Relaxed surfaces of Ti3TcZn2 (P4/mmm)

Miller indices refer to the conventional cell with roughly a = 3.2 Å, c = 9.2 Å. A slab's termination, or an adsorbate's site, needn't be the most stable one. Unless it was free, the lattice is the bulk crystal's, which may come from another functional.

A (110) slab (8 Tc, 24 Ti and 16 Zn atoms), relaxed in r2SCAN:
48
Lattice="8.9059 0 0 0 9.1997 0 0 0 21.3794" pbc="T T F"
Zn 2.27 1.609 7.337
Zn 6.723 1.609 7.337
Zn 2.27 7.591 7.337
Zn 6.723 7.591 7.337
Ti 0.041 3.193 7.363
Ti 4.494 3.193 7.363
Tc 2.27 4.6 7.427
Tc 6.723 4.6 7.427
Ti 0.041 6.007 7.363
Ti 4.494 6.007 7.363
Ti 0.041 0 7.536
Ti 4.494 0 7.536
Ti 2.267 0 9.549
Ti 6.72 0 9.549
Ti 2.266 3.159 9.516
Ti 6.719 3.159 9.516
Ti 2.266 6.041 9.516
Ti 6.719 6.041 9.516
Tc 0.04 4.6 9.575
Tc 4.493 4.6 9.575
Zn 0.04 1.656 9.656
Zn 4.493 1.656 9.656
Zn 0.04 7.544 9.656
Zn 4.493 7.544 9.656
Zn 2.266 1.656 11.724
Zn 6.719 1.656 11.724
Zn 2.266 7.544 11.724
Zn 6.719 7.544 11.724
Ti 0.039 0 11.83
Ti 4.492 0 11.83
Tc 2.266 4.6 11.804
Tc 6.719 4.6 11.804
Ti 0.04 3.159 11.863
Ti 4.493 3.159 11.863
Ti 0.04 6.041 11.863
Ti 4.493 6.041 11.863
Ti 2.265 0 13.843
Ti 6.718 0 13.843
Zn 0.036 1.609 14.042
Zn 4.489 1.609 14.042
Ti 2.265 3.193 14.016
Ti 6.718 3.193 14.016
Tc 0.036 4.6 13.952
Tc 4.489 4.6 13.952
Ti 2.265 6.007 14.016
Ti 6.718 6.007 14.016
Zn 0.036 7.591 14.042
Zn 4.489 7.591 14.042

A (110) slab with F added as an adsorbate (1 F, 8 Tc, 24 Ti and 16 Zn atoms, net moment 1.6 μB), relaxed in r2SCAN with the first 24 atoms held:
49
Lattice="8.9059 0 0 0 9.1997 0 0 0 21.3794" pbc="T T F"
Zn 2.27 1.609 6.087
Zn 6.723 1.609 6.087
Ti 0.041 3.193 6.113
Ti 4.494 3.193 6.113
Ti 0.041 6.007 6.113
Ti 4.494 6.007 6.113
Zn 2.27 7.591 6.087
Zn 6.723 7.591 6.087
Tc 2.27 4.6 6.177
Tc 6.723 4.6 6.177
Ti 0.041 0 6.286
Ti 4.494 0 6.286
Ti 2.267 0 8.299
Ti 6.72 0 8.299
Ti 2.266 3.159 8.266
Ti 6.719 3.159 8.266
Tc 0.04 4.6 8.325
Tc 4.493 4.6 8.325
Ti 2.266 6.041 8.266
Ti 6.719 6.041 8.266
Zn 0.04 1.656 8.406
Zn 4.493 1.656 8.406
Zn 0.04 7.544 8.406
Zn 4.493 7.544 8.406
Zn 2.268 7.539 10.446
Zn 6.722 1.641 10.5
Zn 2.268 1.665 10.488
Zn 6.72 7.559 10.491
Ti 0.027 3.176 10.6
Ti 4.51 3.174 10.601
Tc 2.269 4.614 10.554
Tc 6.721 4.607 10.553
Ti 0.035 6.046 10.613
Ti 4.502 6.045 10.612
Ti 0.039 9.186 10.589
Ti 4.497 9.188 10.582
Ti 2.265 9.141 12.577
Zn 0.166 1.619 12.7
Zn 4.369 1.611 12.704
Tc 0.024 4.599 12.697
Tc 4.507 4.599 12.698
Ti 6.726 9.18 12.68
Ti 6.721 3.149 12.81
Ti 2.271 3.251 12.774
Ti 2.27 6.046 12.753
Ti 6.72 5.996 12.768
Zn 0.02 7.578 12.793
Zn 4.511 7.587 12.79
F 6.719 1.487 13.99

A (110) slab with F added as an adsorbate (1 F, 8 Tc, 24 Ti and 16 Zn atoms, net moment 0.5 μB), relaxed in r2SCAN with the first 24 atoms held:
49
Lattice="8.9059 0 0 0 9.1997 0 0 0 21.3794" pbc="T T F"
Zn 2.27 1.609 6.087
Zn 6.723 1.609 6.087
Ti 0.041 3.193 6.113
Ti 4.494 3.193 6.113
Ti 0.041 6.007 6.113
Ti 4.494 6.007 6.113
Zn 2.27 7.591 6.087
Zn 6.723 7.591 6.087
Tc 2.27 4.6 6.177
Tc 6.723 4.6 6.177
Ti 0.041 0 6.286
Ti 4.494 0 6.286
Ti 2.267 0 8.299
Ti 6.72 0 8.299
Ti 2.266 3.159 8.266
Ti 6.719 3.159 8.266
Tc 0.04 4.6 8.325
Tc 4.493 4.6 8.325
Ti 2.266 6.041 8.266
Ti 6.719 6.041 8.266
Zn 0.04 1.656 8.406
Zn 4.493 1.656 8.406
Zn 0.04 7.544 8.406
Zn 4.493 7.544 8.406
Zn 2.261 1.669 10.496
Zn 6.713 1.656 10.462
Tc 6.713 4.6 10.53
Zn 2.261 7.531 10.497
Zn 6.713 7.543 10.462
Ti 0.03 0 10.576
Ti 4.484 0 10.559
Ti 0.029 3.157 10.602
Ti 4.493 3.159 10.617
Tc 2.266 4.6 10.591
Ti 0.029 6.043 10.602
Ti 4.493 6.041 10.617
Ti 2.246 0 12.601
Ti 6.679 0 12.575
Tc 4.643 4.6 12.702
Tc 8.884 4.6 12.67
Zn 0.027 1.594 12.784
Zn 4.451 1.603 12.776
Ti 2.192 3.207 12.831
Ti 6.697 3.181 12.753
Ti 2.192 5.992 12.832
Ti 6.697 6.018 12.753
Zn 0.027 7.605 12.784
Zn 4.451 7.596 12.776
F 2.931 4.6 14.146
